Relaxed surfaces of Bi2ZrO5 (Pnma)

Miller indices refer to the conventional cell with roughly a = 10.0 Å, b = 6.9 Å, c = 6.3 Å. A slab's termination, or an adsorbate's site, needn't be the most stable one. Unless it was free, the lattice is the bulk crystal's, which may come from another functional.

A (011) slab (24 Bi, 60 O and 12 Zr atoms), relaxed in r2SCAN:
96
Lattice="9.2898 0 0 0 9.943 0 0 0 28.6938" pbc="T T F"
Bi 0.966 1.486 7.373
Bi 5.611 3.486 7.373
O 1.917 6.589 7.553
O 6.562 8.326 7.553
O 4.552 5.558 7.674
O 9.197 9.357 7.674
O 5.76 1.358 7.962
O 1.116 3.614 7.962
O 8.415 1.789 8.325
O 3.77 3.182 8.325
Bi 0.201 7.407 8.448
Bi 4.846 7.507 8.448
Zr 7.205 0.008 8.512
Zr 2.56 4.963 8.512
O 1.901 1.006 9.168
O 6.546 3.965 9.168
Bi 4.125 1.409 9.755
Bi 8.769 3.562 9.755
O 1.118 5.303 10.049
O 6.21 6.743 9.961
O 1.565 8.172 9.961
O 5.762 9.612 10.049
O 3.655 5.704 10.318
O 8.3 9.211 10.318
Zr 0.934 0.104 10.821
Zr 5.579 4.867 10.821
O 9.194 1.832 11.326
O 4.549 3.14 11.326
Bi 2.038 6.713 11.487
Bi 6.683 8.201 11.487
O 2.783 0.835 11.594
O 7.428 4.137 11.594
Bi 6.953 1.685 12.201
Bi 2.308 3.286 12.201
O 5.845 5.797 12.642
O 8.572 6.78 12.552
O 3.927 8.134 12.552
O 1.201 9.118 12.642
O 7.595 0.029 13.481
O 5.091 0.89 13.515
O 0.447 4.081 13.515
O 2.95 4.942 13.481
Zr 7.78 4.992 13.513
Zr 3.135 9.923 13.513
O 2.671 2.125 13.942
O 7.316 2.846 13.942
Bi 4.496 6.777 14.105
Bi 9.141 8.138 14.105
Bi 0.149 1.805 14.589
Bi 4.793 3.166 14.589
O 1.974 7.097 14.752
O 6.619 7.818 14.752
Zr 6.155 0.02 15.181
Zr 1.51 4.951 15.181
O 6.339 5.001 15.212
O 8.843 5.862 15.179
O 4.198 9.053 15.179
O 1.695 9.914 15.212
O 8.089 0.825 16.052
O 5.363 1.809 16.142
O 0.718 3.163 16.142
O 3.444 4.146 16.052
Bi 6.982 6.657 16.492
Bi 2.337 8.258 16.492
O 1.862 5.806 17.099
O 6.507 9.108 17.099
Bi 2.607 1.742 17.207
Bi 7.252 3.23 17.207
O 4.741 6.803 17.368
O 0.096 8.111 17.368
Zr 3.711 5.076 17.873
Zr 8.356 9.839 17.873
O 0.99 0.732 18.376
O 5.635 4.239 18.376
O 3.527 0.331 18.645
O 8.172 4.64 18.645
O 7.725 1.771 18.732
O 3.08 3.2 18.732
Bi 0.52 6.381 18.939
Bi 5.165 8.534 18.939
O 2.744 5.978 19.526
O 7.389 8.937 19.526
Bi 4.444 2.436 20.246
Bi 9.089 2.536 20.246
Zr 6.73 4.98 20.182
Zr 2.085 9.935 20.182
O 5.52 6.761 20.369
O 0.875 8.154 20.369
O 8.174 6.329 20.731
O 3.529 8.585 20.731
O 0.093 0.586 21.02
O 4.738 4.385 21.02
O 2.728 1.618 21.141
O 7.373 3.354 21.141
Bi 3.679 6.457 21.321
Bi 8.324 8.457 21.321

A (001) slab (16 Bi, 40 O and 8 Zr atoms), relaxed in r2SCAN:
64
Lattice="6.8454 0 0 0 9.943 0 0 0 26.4706" pbc="T T F"
O 1.711 6.859 7.497
O 3.512 4.274 7.699
O 6.756 4.274 7.699
O 5.134 6.841 7.761
O 1.711 0.147 8.228
Zr 1.711 4.878 8.37
Bi 0.033 7.893 8.509
Bi 3.39 7.893 8.509
Bi 0.047 1.564 8.611
Bi 3.376 1.564 8.611
Zr 5.134 4.83 8.795
O 5.134 0.099 9.003
O 1.711 3.047 9.469
O 5.134 2.92 9.615
O 0.215 5.999 9.615
O 3.208 5.999 9.615
O 5.134 7.943 10.617
O 0.188 0.873 10.681
O 3.235 0.873 10.681
O 1.711 8.094 10.87
Zr 5.134 0.02 11.25
O 5.134 5.059 11.162
Bi 3.451 3.256 11.697
Bi 6.817 3.256 11.697
Bi 3.436 6.688 11.695
Bi 6.832 6.688 11.695
O 1.711 5.016 12.146
Zr 1.711 9.934 12.059
O 5.134 1.915 12.469
O 1.711 2.082 12.652
O 3.622 9.187 12.658
O 6.646 9.187 12.658
O 3.622 4.215 13.813
O 6.646 4.215 13.813
O 1.711 7.053 13.818
O 5.134 6.886 14.001
O 1.711 0.044 14.325
Zr 1.711 4.963 14.411
Bi 3.436 1.716 14.776
Bi 6.832 1.716 14.776
Bi 3.451 8.227 14.773
Bi 6.817 8.227 14.773
Zr 5.134 4.992 15.221
O 5.134 0.088 15.309
O 1.711 3.122 15.601
O 0.188 5.844 15.79
O 3.235 5.844 15.79
O 5.134 2.972 15.854
O 0.215 1.027 16.855
O 3.208 1.027 16.855
O 5.134 7.892 16.855
O 1.711 8.018 17.001
O 5.134 5.071 17.468
Zr 5.134 9.801 17.675
Bi 0.047 6.535 17.859
Bi 3.376 6.535 17.859
Bi 0.033 2.922 17.961
Bi 3.39 2.922 17.961
Zr 1.711 9.85 18.101
O 1.711 5.119 18.243
O 5.134 1.87 18.709
O 3.512 9.246 18.772
O 6.756 9.246 18.772
O 1.711 1.888 18.974

A (010) slab (16 Bi, 40 O and 8 Zr atoms), relaxed in r2SCAN:
64
Lattice="6.2801 0 0 0 9.943 0 0 0 28.6951" pbc="T T F"
Bi 3.116 3.505 7.634
O 2.608 9.358 7.623
O 1.321 4.535 7.838
Bi 2.662 7.249 7.754
O 4.151 5.236 8.366
O 0.921 6.97 9.044
O 2.587 2.053 9.104
O 5.534 0.086 9.206
O 5.274 3.068 9.219
Zr 6.142 4.943 9.192
Zr 3.421 0.118 9.285
O 3.929 7.865 9.38
Bi 6.232 1.723 10.491
Bi 0.022 8.311 10.505
O 2.005 9.397 10.649
O 1.015 4.256 10.752
O 5.27 5.806 11.03
Bi 3.265 6.626 11.129
O 4.105 1.022 11.238
Bi 3.275 3.21 11.275
O 5.3 3.226 12.519
O 3.882 8.13 12.505
O 2.056 2.076 12.642
Zr 0.376 4.998 12.609
O 0.986 7.017 12.551
Zr 2.663 0.015 12.659
O 0.432 9.892 12.679
O 2.607 4.877 12.803
Bi 5.984 1.699 14.034
O 3.994 0.804 14.129
Bi 0.062 8.239 14.127
O 5.25 5.842 14.152
O 2.11 9.073 14.543
O 0.854 4.168 14.566
Bi 3.202 6.675 14.568
Bi 2.844 3.272 14.661
O 5.747 0.095 15.892
O 3.572 5.023 16.016
Zr 5.803 4.957 16.036
O 5.197 2.895 16.053
O 4.126 7.897 16.144
Zr 3.516 9.916 16.086
O 2.16 1.745 16.176
O 0.742 6.784 16.19
Bi 0.134 1.762 17.42
O 0.965 3.949 17.457
Bi 0.125 8.289 17.566
O 2.13 9.109 17.665
O 4.155 0.715 17.943
O 5.145 5.518 18.046
Bi 3.092 3.249 18.204
Bi 3.162 6.604 18.19
O 0.789 7.05 19.315
Zr 0.281 4.853 19.41
Zr 3.002 0.028 19.504
O 2.134 1.904 19.476
O 2.394 4.885 19.489
O 5.727 2.919 19.591
O 4.061 7.945 19.651
O 1.011 9.678 20.329
O 4.461 0.437 20.857
Bi 5.802 7.666 20.941
Bi 6.257 1.466 21.061
O 5.748 5.556 21.072

A (210) slab (24 Bi, 60 O and 12 Zr atoms), relaxed in r2SCAN with the first 32 atoms held:
96
Lattice="6.2801 0 0 0 16.9205 0 0 0 25.9594" pbc="T T F"
O 2.176 7.949 11.523
O 0.964 16.409 11.523
Bi 3.27 3.931 11.586
O 4.165 6.018 11.628
Bi 6.15 12.391 11.586
O 5.255 14.479 11.628
Zr 0.385 1.524 11.992
O 2.593 1.488 12.041
O 0.547 9.949 12.041
Zr 2.755 9.984 11.992
O 5.316 3.243 12.177
O 4.105 11.703 12.177
Bi 0.13 7.599 12.36
Bi 3.01 16.059 12.36
O 0.844 5.393 12.489
O 2.296 13.853 12.489
O 5.436 0.45 13.471
O 3.985 8.91 13.471
Bi 3.27 6.704 13.6
Bi 6.15 15.164 13.6
O 0.964 2.6 13.782
O 2.176 11.06 13.782
O 3.687 4.354 13.919
O 5.734 12.815 13.919
Zr 5.895 4.319 13.967
Zr 3.525 12.779 13.967
O 1.025 8.285 14.332
O 2.115 16.745 14.332
Bi 3.01 1.912 14.374
O 5.316 6.354 14.437
Bi 0.13 10.372 14.374
O 4.105 14.814 14.437
O 3.709 5.614 7.141
O 5.711 14.074 7.141
Bi 5.56 6.617 7.23
Bi 3.86 15.077 7.23
O 2.27 2.344 7.57
O 0.87 10.805 7.57
O 4.532 0.232 7.696
O 4.889 8.692 7.696
O 0.56 4.617 7.934
O 2.58 13.077 7.934
Bi 0.234 1.807 8.146
Zr 2.598 4.315 8.114
Bi 2.906 10.267 8.146
Zr 0.542 12.776 8.114
O 2.087 8.36 8.649
O 1.053 16.82 8.649
Bi 3.314 1.096 9.259
O 5.303 6.661 9.321
Bi 6.107 9.556 9.259
O 4.117 15.121 9.321
O 3.988 3.352 9.421
O 5.432 11.812 9.421
O 2.216 5.499 9.788
O 0.924 13.959 9.788
Zr 3.344 7.334 9.926
Zr 6.076 15.794 9.926
O 0.917 2.598 10.106
O 2.223 11.058 10.106
Bi 0.054 4.749 10.225
Bi 3.086 13.21 10.225
O 5.257 0.677 10.491
O 4.164 9.137 10.491
O 1.024 5.166 15.468
O 2.116 13.626 15.468
Bi 6.226 1.093 15.735
Bi 3.194 9.554 15.735
O 5.363 3.245 15.854
O 4.057 11.705 15.854
Zr 0.204 6.969 16.033
Zr 2.936 15.429 16.033
O 4.064 0.344 16.172
O 5.356 8.804 16.172
O 2.292 2.491 16.539
O 0.848 10.951 16.539
O 2.163 7.643 16.639
O 0.977 16.103 16.639
Bi 2.967 4.747 16.701
Bi 0.174 13.207 16.701
O 5.227 5.943 17.31
O 4.193 14.404 17.31
Zr 3.682 1.528 17.846
Bi 6.046 4.036 17.814
Zr 5.738 9.988 17.846
Bi 3.374 12.496 17.814
O 5.72 1.226 18.025
O 3.7 9.686 18.025
O 1.749 5.611 18.263
O 1.392 14.071 18.263
O 4.01 3.498 18.39
O 5.41 11.959 18.39
Bi 2.42 7.686 18.729
Bi 0.72 16.146 18.729
O 2.571 0.229 18.819
O 0.569 8.689 18.819
